Relaxed surfaces of Ba4O4Sr (I4mm)

Miller indices refer to the conventional cell with roughly a = 3.9 Å, c = 28.2 Å. A slab's termination, or an adsorbate's site, needn't be the most stable one. Unless it was free, the lattice is the bulk crystal's, which may come from another functional.

A (001) slab (4 Ba, 4 O and 1 Sr atoms), relaxed in r2SCAN with the first 2 atoms held:
9
Lattice="3.9051 0 0 0 3.9051 0 0 0 26.59" pbc="T T F"
Ba 0 0 13.125
O 1.953 1.953 13.076
Ba 0 0 7.87
O 1.953 1.953 8.107
O 0 0 10.506
Sr 1.953 1.953 10.501
Ba 1.953 1.953 15.798
O 0 0 16.094
Ba 0 0 18.624

A (114) slab (20 Ba, 20 O and 5 Sr atoms), relaxed in r2SCAN with the first 17 atoms held:
45
Lattice="5.5226 0 0 2.7613 14.8216 0 0 0 30.0703" pbc="T T F"
Ba 5.523 13.402 13.025
O 2.761 13.462 13.049
Ba 2.761 6.972 13.419
O 5.523 7.148 13.49
O 2.761 0.997 13.995
Sr 5.523 0.992 13.993
Ba 5.523 9.622 14.483
Ba 2.761 3.429 14.972
O 5.523 3.383 14.954
Ba 2.761 12.373 15.587
O 5.523 12.433 15.612
Ba 5.523 5.943 15.981
O 2.761 6.119 16.052
O 2.761 14.79 16.558
Sr 5.523 14.785 16.556
Ba 2.761 8.593 17.045
Ba 5.523 2.4 17.534
Ba 2.761 0.615 8.162
O 5.523 0.806 8.377
O 2.761 2.944 9.263
Sr 5.523 2.939 9.254
Ba 2.761 5.41 9.798
O 5.523 5.424 10.046
Ba 2.761 14.285 10.484
O 5.523 14.665 10.56
Ba 5.523 7.821 10.79
O 2.761 8.008 10.996
Ba 2.761 10.426 11.208
Sr 2.761 2.009 11.57
O 5.523 1.994 11.601
O 2.761 4.521 12.402
Ba 5.523 4.455 12.492
O 2.761 2.362 17.661
O 2.761 11.453 17.95
Ba 5.523 11.349 18.157
Ba 2.761 4.817 18.718
O 5.523 13.796 18.786
Sr 2.761 13.742 18.866
O 5.523 4.923 18.975
O 5.523 1.191 19.887
Ba 2.761 1.09 20.163
Ba 5.523 7.144 20.16
Ba 5.523 3.359 21.135
O 2.761 3.668 21.176
Ba 2.761 5.036 23.141

A (112) slab (20 Ba, 20 O and 5 Sr atoms), relaxed in r2SCAN with the first 16 atoms held:
45
Lattice="5.5226 0 0 0 14.0287 0 0 0 28.753" pbc="T T F"
Ba 0 9.54 12.169
O 2.761 9.726 12.206
Ba 2.761 12.34 12.731
Ba 0 1.217 13.315
O 2.761 1.281 13.327
O 0 3.771 13.827
Sr 2.761 3.766 13.826
Ba 0 6.34 14.343
O 2.761 6.292 14.333
Ba 2.761 8.997 14.876
O 0 9.183 14.914
Ba 0 11.796 15.438
O 0 0.738 16.035
Ba 2.761 0.674 16.022
Sr 0 3.222 16.533
O 2.761 3.227 16.534
Ba 0 2.502 7.989
O 2.761 2.674 8.266
O 0 4.885 8.813
Sr 2.761 4.897 8.824
Ba 0 7.401 8.902
O 2.761 7.451 9.144
Ba 0 12.528 9.242
Ba 2.761 9.929 9.463
O 0 10.137 9.583
Ba 2.761 1.627 10.533
O 0 1.941 10.482
Sr 0 4.289 11.223
O 2.761 4.326 11.291
O 0 6.932 11.607
Ba 2.761 6.9 11.731
Ba 2.761 5.834 16.997
O 0 5.792 17.158
Ba 0 8.568 17.703
O 2.761 8.389 17.805
O 2.761 0.215 18.637
Ba 0 0.24 18.783
Ba 2.761 11.668 18.841
O 0 2.735 18.917
Sr 2.761 2.735 19.001
O 2.761 5.131 19.58
Ba 0 5.154 19.786
Ba 2.761 7.613 20.223
O 0 7.903 20.337
Ba 0 9.628 21.996

A (116) slab (20 Ba, 20 O and 5 Sr atoms), relaxed in r2SCAN with the first 23 atoms held:
45
Lattice="5.5226 0 0 0 16.0563 0 0 0 30.8285" pbc="T T F"
Ba 0 11.421 12.631
O 2.761 11.477 12.664
O 0 1.224 12.936
Ba 2.761 1.266 12.961
Ba 0 7.457 13.467
Sr 2.761 13.648 13.972
O 0 13.652 13.974
Ba 0 3.587 14.359
O 2.761 3.749 14.457
Ba 2.761 9.997 14.996
O 0 10.052 15.03
Ba 0 15.897 15.327
O 2.761 15.855 15.301
Ba 2.761 6.033 15.832
Sr 0 12.223 16.337
O 2.761 12.228 16.34
Ba 2.761 2.162 16.724
O 0 2.325 16.822
Ba 0 8.572 17.362
O 2.761 8.628 17.395
O 0 14.431 17.667
Ba 2.761 14.473 17.692
Ba 0 4.608 18.198
Ba 0 14.19 8.169
O 2.761 14.278 8.411
O 0 0.249 9.62
Sr 2.761 0.198 9.601
Ba 2.761 12.534 10.264
O 0 12.956 10.369
Ba 0 2.594 10.532
O 2.761 2.646 10.793
Sr 0 14.985 11.742
O 2.761 14.98 11.749
Ba 2.761 4.978 11.891
O 0 5.15 12.372
O 0 10.906 18.385
Sr 2.761 10.811 18.492
Ba 0 0.608 19.218
O 2.761 0.726 19.5
O 2.761 12.928 19.836
Ba 0 12.73 20.115
Ba 2.761 2.786 20.979
Ba 2.761 14.886 21.394
O 0 15.155 21.451
Ba 0 0.221 23.586
